Relaxed structures: Fm-3m CaF2(111) on R-3m TlErS2(0001)

2 cells of CaF2(111) on 2 of TlErS2(0001), with [10-1] along [11-20]; the film is strained by +2.8% and +2.8% in the plane and −2.7% along its normal. The learned potential PET-MAD placed the film on the substrate, for up to three pairs of terminations. DFT then relaxed up to 6 Å on each side of the interface, with the rest of the substrate held and the rest of the film rigid, and the same atoms of each slab alone.

The interface (12 Ca, 6 Er, 24 F, 12 S and 6 Tl atoms), relaxed in r2SCAN+rVV10:
60
Lattice="-1.9727 3.4168 0 -5.9181 -3.4168 0 0 0 53.76" pbc="T T F"
Tl -4.038 -0.051 6.571
S -2.01 -1.156 8.434
S -5.894 -1.118 8.499
Er -1.96 1.149 9.94
Er -3.962 -2.284 10.016
S -3.915 0.024 11.506
S -0.033 -0.014 11.486
Tl -5.918 -1.139 13.737
Tl -1.973 -1.139 13.737
S -3.945 -2.278 15.994
S -1.973 1.139 15.994
Er -3.945 0 17.472
Er 0 0 17.472
S -5.918 -1.139 18.95
S -1.973 -1.139 18.95
Tl -3.945 -2.278 21.207
Tl -1.973 1.139 21.207
S -5.9 -3.402 23.464
S -3.969 -0.01 23.455
Er -1.962 -1.128 24.919
Er -5.937 -1.145 24.952
S -3.929 -2.263 26.429
S -1.988 1.135 26.39
Tl -3.876 0.048 28.253
F -5.83 -1.057 30.529
F -1.862 -1.047 30.498
Ca -1.861 1.234 31.225
Ca -3.858 -2.198 31.252
F -5.819 -3.329 31.984
F -3.846 0.087 31.975
F -3.846 -2.189 33.533
F -1.875 1.227 33.524
Ca -5.822 -3.33 34.271
Ca -3.844 0.09 34.269
F -5.82 -1.051 35.003
F -1.874 -1.05 35.004
F -5.82 -3.328 36.58
F -3.848 0.089 36.58
Ca -5.819 -1.05 37.314
Ca -1.873 -1.05 37.314
F -3.846 -2.189 38.048
F -1.873 1.228 38.048
F -5.82 -1.05 39.629
F -1.875 -1.05 39.629
Ca -3.846 -2.188 40.363
Ca -1.873 1.228 40.363
F -5.819 -3.328 41.097
F -3.846 0.089 41.097
F -3.847 -2.191 42.68
F -1.874 1.226 42.68
Ca -5.817 -3.326 43.418
Ca -3.844 0.091 43.418
F -5.819 -1.053 44.158
F -1.873 -1.053 44.158
F -5.822 -3.333 45.708
F -3.849 0.083 45.708
Ca -5.818 -1.055 46.458
Ca -1.873 -1.055 46.458
F -3.849 -2.195 47.215
F -1.876 1.221 47.215

The strained slab of Fm-3m CaF2(111) alone (12 Ca and 24 F atoms), relaxed in r2SCAN+rVV10:
36
Lattice="-1.9727 3.4168 0 -5.9181 -3.4168 0 0 0 30.24" pbc="T T F"
F -5.816 -1.042 6.746
F -1.87 -1.04 6.743
Ca -3.845 -2.178 7.503
Ca -1.871 1.234 7.5
F -5.816 -3.319 8.251
F -3.844 0.099 8.251
F -3.847 -2.18 9.803
F -1.874 1.235 9.801
Ca -5.822 -3.32 10.541
Ca -3.85 0.097 10.543
F -5.82 -1.04 11.279
F -1.874 -1.04 11.28
F -5.823 -3.319 12.862
F -3.85 0.097 12.862
Ca -5.822 -1.042 13.597
Ca -1.877 -1.042 13.597
F -3.849 -2.181 14.33
F -1.876 1.236 14.33
F -5.823 -1.042 15.912
F -1.878 -1.042 15.912
Ca -3.849 -2.18 16.646
Ca -1.877 1.236 16.646
F -5.822 -3.32 17.38
F -3.849 0.097 17.38
F -3.85 -2.183 18.962
F -1.877 1.234 18.962
Ca -5.82 -3.318 19.7
Ca -3.847 0.099 19.7
F -5.822 -1.045 20.44
F -1.877 -1.045 20.44
F -5.825 -3.325 21.991
F -3.852 0.091 21.991
Ca -5.821 -1.047 22.74
Ca -1.876 -1.047 22.74
F -3.852 -2.187 23.497
F -1.879 1.229 23.497
